Relaxed crystal structures

Mg9Al (P-6m2), relaxed in r2SCAN:
{"group": "P-6m2", "cell": {"a": 3.147, "c": 25.35}, "sites": [["Al", "1a", 0, 0, 0], ["Mg", "2h", "1/3", "2/3", 0.0917], ["Mg", "2g", 0, 0, 0.1937], ["Mg", "2h", "1/3", "2/3", 0.2958], ["Mg", "2g", 0, 0, 0.3979], ["Mg", "1d", "1/3", "2/3", 0.5]]}

Ca7Al (Fm-3m), relaxed in r2SCAN:
{"group": "Fm-3m", "cell": {"a": 10.656}, "sites": [["Al", "4a", 0, 0, 0], ["Ca", "4b", 0.5, 0.5, 0.5], ["Ca", "24d", 0, 0.25, 0.25]]}

Ca7Al (P4/mmm), relaxed in r2SCAN:
{"group": "P4/mmm", "cell": {"a": 3.845, "c": 20.747}, "sites": [["Al", "1a", 0, 0, 0], ["Ca", "2h", 0.5, 0.5, 0.0867], ["Ca", "2g", 0, 0, 0.226], ["Ca", "2h", 0.5, 0.5, 0.3631], ["Ca", "1b", 0, 0, 0.5]]}

Ca4Mg49Al6 (P321), relaxed in r2SCAN:
{"group": "P321", "cell": {"a": 5.547, "c": 50.409}, "sites": [["Ca", "2d", "1/3", "2/3", 0.0126], ["Al", "6g", 0.833, 0.6674, 0.0462], ["Ca", "2d", "1/3", "2/3", 0.0813], ["Mg", "2c", 0, 0, 0.0957], ["Mg", "2d", "2/3", "1/3", 0.0957], ["Mg", "6g", 0.3328, -0.0051, 0.1446], ["Mg", "2c", 0, 0, 0.195], ["Mg", "2d", "1/3", "2/3", 0.1952], ["Mg", "2d", "2/3", "1/3", 0.1951], ["Mg", "6g", 0.3332, -0.0003, 0.2459], ["Mg", "2c", 0, 0, 0.2967], ["Mg", "2d", "1/3", "2/3", 0.2967], ["Mg", "2d", "2/3", "1/3", 0.2968], ["Mg", "6g", 0.3335, 0.0001, 0.3476], ["Mg", "2c", 0, 0, 0.3984], ["Mg", "2d", "1/3", "2/3", 0.3984], ["Mg", "2d", "2/3", "1/3", 0.3984], ["Mg", "6g", 0.3335, 0, 0.4492], ["Mg", "1b", 0, 0, 0.5], ["Mg", "2d", "1/3", "2/3", 0.5]]}

Ca4Mg31Al6 (P321), relaxed in r2SCAN:
{"group": "P321", "cell": {"a": 5.574, "c": 34.844}, "sites": [["Ca", "2d", "1/3", "2/3", 0.0181], ["Al", "6g", 0.8331, 0.6676, 0.0669], ["Ca", "2d", "1/3", "2/3", 0.118], ["Mg", "2c", 0, 0, 0.1386], ["Mg", "2d", "2/3", "1/3", 0.1386], ["Mg", "6g", 0.3326, -0.0039, 0.2094], ["Mg", "2c", 0, 0, 0.2815], ["Mg", "2d", "1/3", "2/3", 0.2818], ["Mg", "2d", "2/3", "1/3", 0.2818], ["Mg", "6g", 0.3333, -0.0001, 0.3544], ["Mg", "2c", 0, 0, 0.4272], ["Mg", "2d", "1/3", "2/3", 0.4272], ["Mg", "2d", "2/3", "1/3", 0.4273], ["Mg", "3f", 0.3336, 0, 0.5]]}
